Relaxed structures: C2/c Ta2O5(100) on C2/m ZnV2O6(001)

2 cells of Ta2O5(100) on 3 of ZnV2O6(001), with [011] along [1-30]; the film is strained by −4.8% and −4.9% in the plane and +3.5% along its normal. The learned potential PET-MAD placed the film on the substrate, for up to three pairs of terminations. DFT then relaxed up to 6 Å on each side of the interface, with the rest of the substrate held and the rest of the film rigid, and the same atoms of each slab alone.

The interface (132 O, 24 Ta, 24 V and 12 Zn atoms), relaxed in r2SCAN+rVV10:
192
Lattice="-5.2432 -4.6048 0 5.2432 -4.6048 0 0 0 57.6" pbc="T T F"
O -1.747 -5.767 7.114
O 1.748 -5.767 7.114
O 0.001 -1.162 7.114
V -3.491 -5.542 7.749
V 0.004 -5.542 7.749
V 3.5 -5.542 7.749
O -3.492 -3.983 8.24
O 0.004 -3.983 8.24
O 3.499 -3.983 8.24
O 0.005 -6.465 9.139
O -1.743 -1.86 9.139
O 1.752 -1.86 9.139
Zn -1.748 -7.542 9.884
Zn 1.747 -7.542 9.884
Zn -0.001 -2.937 9.884
O 0.002 -8.747 10.56
O -1.746 -4.143 10.56
O 1.75 -4.143 10.56
O -1.746 -6.601 11.592
O 1.749 -6.601 11.592
O 0.002 -1.996 11.592
V -1.745 -4.961 11.997
V 1.75 -4.961 11.997
V 0.002 -0.356 11.997
O -3.496 -4.724 12.525
O 0 -4.724 12.525
O 3.496 -4.724 12.525
O 0 -7.915 13.286
O -1.748 -3.311 13.286
O 1.748 -3.311 13.286
V -1.748 -7.66 13.8
V 1.748 -7.66 13.8
V 0 -3.055 13.8
O -1.748 -6.014 14.193
O 1.748 -6.014 14.193
O 0 -1.409 14.193
O -3.496 -3.878 15.256
O 0 -3.878 15.256
O 3.496 -3.878 15.256
Zn -1.748 -5.056 15.903
Zn 1.748 -5.056 15.903
Zn 0 -0.451 15.903
O 0 -6.233 16.55
O -1.748 -1.628 16.55
O 1.748 -1.628 16.55
O 0 -8.702 17.613
O -1.748 -4.098 17.613
O 1.748 -4.098 17.613
V 0 -7.056 18.005
V -1.748 -2.451 18.005
V 1.748 -2.451 18.005
O -1.748 -6.801 18.52
O 1.748 -6.801 18.52
O 0 -2.196 18.52
O -3.496 -5.387 19.28
O 0 -5.387 19.28
O 3.496 -5.387 19.28
V -1.748 -5.132 19.794
V 1.748 -5.132 19.794
V 0 -0.527 19.794
O 0 -8.091 20.187
O -1.748 -3.486 20.187
O 1.748 -3.486 20.187
O -1.748 -5.955 21.25
O 1.748 -5.955 21.25
O 0 -1.35 21.25
Zn 0 -7.133 21.897
Zn -1.748 -2.528 21.897
Zn 1.748 -2.528 21.897
O -3.495 -3.705 22.544
O 0 -3.705 22.544
O 3.496 -3.705 22.544
O 0 -6.174 23.607
O -1.748 -1.57 23.607
O 1.748 -1.57 23.607
V -3.496 -4.528 23.999
V 0 -4.528 23.999
V 3.496 -4.528 23.999
O 0 -8.878 24.514
O -1.748 -4.273 24.514
O 1.748 -4.273 24.514
O -1.745 -7.4 25.191
O 0.026 -2.916 25.317
O 1.722 -7.544 25.381
V -0.031 -7.207 25.808
V 1.783 -2.631 25.8
V -1.728 -2.691 25.855
O 3.5 -5.638 26.136
O -3.521 -5.606 26.284
O 0.006 -5.591 26.284
O -0.255 -8.024 27.248
O 1.959 -3.467 27.207
O -1.658 -3.443 27.311
Zn -4.07 -4.733 27.867
Zn 3.333 -4.732 27.873
Zn -0.086 -4.739 28.031
O 1.868 -5.828 28.702
O -0.389 -1.007 28.747
O 0.546 -3.507 29.347
O -1.298 -5.421 29.487
O -3.698 -3.796 29.45
V 1.892 -6.894 30.005
V -0.14 -2.169 30.014
O -1.755 -2.439 30.779
O 0.672 -6.357 31.126
V -1.151 -5.749 31.097
O -1.817 -7.249 31.209
O 0.922 -1.647 31.158
O -2.466 -4.835 32.156
O -0.091 -4.269 32.197
O 0.022 -8.72 32.427
O 2.61 -4.901 32.358
Ta -4.144 -5.508 33.078
Ta 1.079 -5.625 33.22
Ta 3.602 -3.489 33.18
Ta -1.496 -3.415 33.287
O 2.017 -7.264 33.42
O -0.654 -6.408 33.417
O -0.558 -1.85 33.447
O 1.989 -2.554 33.535
O -3.881 -4.926 34.914
O 1.311 -4.957 34.968
O -1.268 -4.097 34.996
O 3.922 -4.084 34.99
O 0.694 -7.203 36.337
O 0.701 -2.58 36.338
O -1.927 -1.821 36.32
O -1.934 -6.402 36.354
Ta -0.955 -8.006 36.702
Ta -3.565 -5.558 36.666
Ta 1.694 -5.615 36.722
Ta -0.91 -3.391 36.759
O 0.018 -4.886 37.63
O -2.607 -4.115 37.623
O 2.632 -4.134 37.627
O 0.013 -0.281 37.616
O -0.9 -7.181 38.702
O 1.715 -6.437 38.696
O -0.9 -2.577 38.702
O 1.715 -1.832 38.696
Ta 0.043 -5.7 39.605
Ta -2.574 -3.28 39.612
Ta 2.669 -3.28 39.612
Ta 0.043 -1.095 39.605
O -1.574 -4.874 39.992
O 3.67 -4.874 39.992
O -4.177 -4.141 39.993
O 1.067 -4.141 39.993
O 0.34 -6.383 41.361
O -2.312 -2.625 41.378
O 2.931 -2.625 41.378
O 0.34 -1.778 41.361
O -0.393 -8.736 42.749
O -3.037 -4.871 42.745
O 2.206 -4.871 42.745
O -0.393 -4.132 42.749
Ta 0.603 -5.731 43.125
Ta -2.014 -3.312 43.131
Ta 3.229 -3.312 43.131
Ta 0.603 -1.126 43.125
O 1.557 -7.178 44.044
O -1.072 -6.434 44.035
O 1.557 -2.574 44.044
O -1.072 -1.829 44.035
O -4.635 -4.879 45.121
O 0.608 -4.879 45.121
O -2.02 -4.135 45.115
O 3.223 -4.135 45.115
Ta -1.058 -5.602 46.03
Ta -3.681 -3.409 46.031
Ta 1.562 -3.409 46.031
Ta -1.058 -0.997 46.03
O -0.065 -7.191 46.408
O -2.684 -6.424 46.412
O 2.559 -6.424 46.412
O -0.065 -2.587 46.408
O -0.718 -4.923 47.769
O 4.525 -4.923 47.769
O -3.339 -4.085 47.772
O 1.904 -4.085 47.772
O -1.492 -7.123 49.5
O 1.126 -6.492 49.496
O -1.492 -2.518 49.5
O 1.126 -1.887 49.496
Ta -0.524 -5.492 49.562
Ta -3.144 -3.513 49.564
Ta 2.099 -3.513 49.564
Ta -0.524 -0.887 49.562
O -2.047 -4.802 50.488
O 3.196 -4.802 50.488
O -4.666 -4.21 50.488
O 0.577 -4.21 50.488

The strained slab of C2/c Ta2O5(100) alone (60 O and 24 Ta atoms), relaxed in r2SCAN+rVV10:
84
Lattice="-5.2432 -4.6048 0 5.2432 -4.6048 0 0 0 32" pbc="T T F"
O 0.058 -8.812 6.892
O -2.564 -4.824 6.892
O 2.68 -4.824 6.892
O 0.058 -4.207 6.892
Ta -4.099 -5.501 7.816
Ta 1.144 -5.501 7.816
Ta -1.477 -3.53 7.817
Ta 3.766 -3.53 7.817
O 2.124 -7.135 7.89
O -0.498 -6.501 7.889
O 2.124 -2.53 7.89
O -0.498 -1.896 7.889
O -3.896 -4.921 9.605
O 1.348 -4.921 9.605
O -1.274 -4.108 9.607
O 3.969 -4.108 9.607
O 0.697 -7.202 10.966
O -1.924 -6.43 10.967
O 0.697 -2.597 10.966
O -1.924 -1.825 10.967
Ta -0.931 -8.022 11.344
Ta -3.551 -5.607 11.344
Ta 1.692 -5.607 11.344
Ta -0.931 -3.417 11.344
O 0.019 -4.894 12.257
O -2.603 -4.134 12.257
O 2.64 -4.134 12.257
O 0.019 -0.289 12.257
O -0.897 -7.192 13.334
O 1.718 -6.448 13.327
O -0.897 -2.587 13.334
O 1.718 -1.843 13.327
Ta 0.045 -5.711 14.237
Ta -2.571 -3.291 14.244
Ta 2.672 -3.291 14.244
Ta 0.046 -1.106 14.237
O -1.571 -4.885 14.623
O 3.672 -4.885 14.623
O -4.174 -4.152 14.625
O 1.069 -4.152 14.625
O 0.342 -6.394 15.993
O -2.31 -2.636 16.009
O 2.933 -2.636 16.009
O 0.342 -1.789 15.993
O -0.39 -8.747 17.381
O -3.034 -4.882 17.377
O 2.209 -4.882 17.377
O -0.39 -4.143 17.381
Ta 0.606 -5.742 17.757
Ta -2.011 -3.323 17.762
Ta 3.232 -3.323 17.762
Ta 0.606 -1.137 17.757
O 1.56 -7.189 18.675
O -1.069 -6.445 18.667
O 1.56 -2.585 18.675
O -1.069 -1.84 18.667
O -2.017 -4.146 19.747
O 3.226 -4.146 19.747
O -4.632 -4.89 19.753
O 0.611 -4.89 19.753
Ta -1.056 -5.613 20.662
Ta -3.679 -3.42 20.663
Ta 1.565 -3.42 20.663
Ta -1.056 -1.008 20.662
O -0.062 -7.202 21.04
O -2.681 -6.435 21.043
O 2.562 -6.435 21.043
O -0.062 -2.598 21.04
O -0.716 -4.933 22.4
O 4.527 -4.933 22.4
O -3.336 -4.096 22.404
O 1.907 -4.096 22.404
O -1.49 -7.134 24.132
O 1.129 -6.503 24.127
O -1.49 -2.529 24.132
O 1.129 -1.898 24.127
Ta -0.521 -5.503 24.194
Ta -3.141 -3.524 24.196
Ta 2.102 -3.524 24.196
Ta -0.521 -0.898 24.194
O -2.044 -4.813 25.12
O 3.199 -4.813 25.12
O -4.663 -4.221 25.12
O 0.58 -4.221 25.12
